Relaxed structures: CaMg5As4

In CaMg5As4, every As atom was replaced by P, Sb or Bi. Each began in the structure of CaMg5As4, and the atoms and the lattice relaxed within its symmetry.

CaMg5As4 (P-3m1), relaxed in rSCAN (VASP):
{"group": "P-3m1", "cell": {"a": 4.299, "c": 13.834}, "sites": [["As", "2d", "1/3", "2/3", 0.3874], ["As", "2d", "1/3", "2/3", 0.8701], ["Ca", "1a", 0, 0, 0], ["Mg", "1b", 0, 0, 0.5], ["Mg", "2d", "1/3", "2/3", 0.1897], ["Mg", "2d", "1/3", "2/3", 0.6726]]}

CaMg5As4 (P-3m1), relaxed in mBEEF (VASP):
{"group": "P-3m1", "cell": {"a": 4.296, "c": 13.856}, "sites": [["As", "2d", "1/3", "2/3", 0.3876], ["As", "2d", "1/3", "2/3", 0.8678], ["Ca", "1a", 0, 0, 0], ["Mg", "1b", 0, 0, 0.5], ["Mg", "2d", "1/3", "2/3", 0.1912], ["Mg", "2d", "1/3", "2/3", 0.6714]]}

CaMg5P4 (P-3m1), relaxed in r2SCAN (VASP):
{"group": "P-3m1", "cell": {"a": 4.182, "c": 13.481}, "sites": [["Ca", "1a", 0, 0, 0], ["Mg", "1b", 0, 0, 0.5], ["Mg", "2d", "1/3", "2/3", 0.1898], ["Mg", "2d", "1/3", "2/3", 0.6707], ["P", "2d", "1/3", "2/3", 0.3866], ["P", "2d", "1/3", "2/3", 0.8679]]}

CaMg5P4 (P-3m1), relaxed in PBEsol (VASP):
{"group": "P-3m1", "cell": {"a": 4.177, "c": 13.35}, "sites": [["Ca", "1a", 0, 0, 0], ["Mg", "1b", 0, 0, 0.5], ["Mg", "2d", "1/3", "2/3", 0.1889], ["Mg", "2d", "1/3", "2/3", 0.6708], ["P", "2d", "1/3", "2/3", 0.3882], ["P", "2d", "1/3", "2/3", 0.8703]]}

CaMg5P4 (P-3m1), relaxed in rSCAN (VASP):
{"group": "P-3m1", "cell": {"a": 4.177, "c": 13.456}, "sites": [["Ca", "1a", 0, 0, 0], ["Mg", "1b", 0, 0, 0.5], ["Mg", "2d", "1/3", "2/3", 0.1897], ["Mg", "2d", "1/3", "2/3", 0.6708], ["P", "2d", "1/3", "2/3", 0.3866], ["P", "2d", "1/3", "2/3", 0.8681]]}

CaMg5P4 (P-3m1), relaxed in mBEEF (VASP):
{"group": "P-3m1", "cell": {"a": 4.171, "c": 13.485}, "sites": [["Ca", "1a", 0, 0, 0], ["Mg", "1b", 0, 0, 0.5], ["Mg", "2d", "1/3", "2/3", 0.1913], ["Mg", "2d", "1/3", "2/3", 0.6698], ["P", "2d", "1/3", "2/3", 0.3867], ["P", "2d", "1/3", "2/3", 0.8657]]}

CaMg5Sb4 (P-3m1), relaxed in PBEsol (VASP):
{"group": "P-3m1", "cell": {"a": 4.599, "c": 14.655}, "sites": [["Ca", "1a", 0, 0, 0], ["Mg", "1b", 0, 0, 0.5], ["Mg", "2d", "1/3", "2/3", 0.1905], ["Mg", "2d", "1/3", "2/3", 0.6775], ["Sb", "2d", "1/3", "2/3", 0.3906], ["Sb", "2d", "1/3", "2/3", 0.8761]]}

CaMg5Sb4 (P-3m1), relaxed in rSCAN (VASP):
{"group": "P-3m1", "cell": {"a": 4.615, "c": 14.836}, "sites": [["Ca", "1a", 0, 0, 0], ["Mg", "1b", 0, 0, 0.5], ["Mg", "2d", "1/3", "2/3", 0.1911], ["Mg", "2d", "1/3", "2/3", 0.6771], ["Sb", "2d", "1/3", "2/3", 0.3886], ["Sb", "2d", "1/3", "2/3", 0.8734]]}

CaMg5Sb4 (P-3m1), relaxed in mBEEF (VASP):
{"group": "P-3m1", "cell": {"a": 4.606, "c": 14.83}, "sites": [["Ca", "1a", 0, 0, 0], ["Mg", "1b", 0, 0, 0.5], ["Mg", "2d", "1/3", "2/3", 0.1926], ["Mg", "2d", "1/3", "2/3", 0.6754], ["Sb", "2d", "1/3", "2/3", 0.3897], ["Sb", "2d", "1/3", "2/3", 0.871]]}

CaMg5Bi4 (P-3m1), relaxed in PBEsol (VASP):
{"group": "P-3m1", "cell": {"a": 4.694, "c": 14.934}, "sites": [["Bi", "2d", "1/3", "2/3", 0.3931], ["Bi", "2d", "1/3", "2/3", 0.8784], ["Ca", "1a", 0, 0, 0], ["Mg", "1b", 0, 0, 0.5], ["Mg", "2d", "1/3", "2/3", 0.1918], ["Mg", "2d", "1/3", "2/3", 0.6798]]}

CaMg5Bi4 (P-3m1), relaxed in rSCAN (VASP):
{"group": "P-3m1", "cell": {"a": 4.719, "c": 15.159}, "sites": [["Bi", "2d", "1/3", "2/3", 0.3909], ["Bi", "2d", "1/3", "2/3", 0.8761], ["Ca", "1a", 0, 0, 0], ["Mg", "1b", 0, 0, 0.5], ["Mg", "2d", "1/3", "2/3", 0.1922], ["Mg", "2d", "1/3", "2/3", 0.6797]]}

CaMg5Bi4 (P-3m1), relaxed in mBEEF (VASP):
{"group": "P-3m1", "cell": {"a": 4.706, "c": 15.089}, "sites": [["Bi", "2d", "1/3", "2/3", 0.3929], ["Bi", "2d", "1/3", "2/3", 0.8741], ["Ca", "1a", 0, 0, 0], ["Mg", "1b", 0, 0, 0.5], ["Mg", "2d", "1/3", "2/3", 0.1938], ["Mg", "2d", "1/3", "2/3", 0.6778]]}

CaMg5Sb4 (P-3m1), held on the lattice of CaMg5As4, relaxed in r2SCAN (VASP):
{"group": "P-3m1", "cell": {"a": 4.301, "c": 13.85}, "sites": [["Ca", "1a", 0, 0, 0], ["Mg", "1b", 0, 0, 0.5], ["Mg", "2d", "1/3", "2/3", 0.1924], ["Mg", "2d", "1/3", "2/3", 0.6788], ["Sb", "2d", "1/3", "2/3", 0.3933], ["Sb", "2d", "1/3", "2/3", 0.8781]]}

CaMg5Sb4 (P-3m1), held on the lattice of CaMg5As4, relaxed in PBEsol (VASP):
{"group": "P-3m1", "cell": {"a": 4.3, "c": 13.724}, "sites": [["Ca", "1a", 0, 0, 0], ["Mg", "1b", 0, 0, 0.5], ["Mg", "2d", "1/3", "2/3", 0.1915], ["Mg", "2d", "1/3", "2/3", 0.6799], ["Sb", "2d", "1/3", "2/3", 0.3947], ["Sb", "2d", "1/3", "2/3", 0.8813]]}

CaMg5Sb4 (P-3m1), held on the lattice of CaMg5As4, relaxed in rSCAN (VASP):
{"group": "P-3m1", "cell": {"a": 4.299, "c": 13.834}, "sites": [["Ca", "1a", 0, 0, 0], ["Mg", "1b", 0, 0, 0.5], ["Mg", "2d", "1/3", "2/3", 0.1924], ["Mg", "2d", "1/3", "2/3", 0.6791], ["Sb", "2d", "1/3", "2/3", 0.3933], ["Sb", "2d", "1/3", "2/3", 0.8784]]}

CaMg5Sb4 (P-3m1), held on the lattice of CaMg5As4, relaxed in mBEEF (VASP):
{"group": "P-3m1", "cell": {"a": 4.296, "c": 13.855}, "sites": [["Ca", "1a", 0, 0, 0], ["Mg", "1b", 0, 0, 0.5], ["Mg", "2d", "1/3", "2/3", 0.194], ["Mg", "2d", "1/3", "2/3", 0.6777], ["Sb", "2d", "1/3", "2/3", 0.3948], ["Sb", "2d", "1/3", "2/3", 0.8765]]}
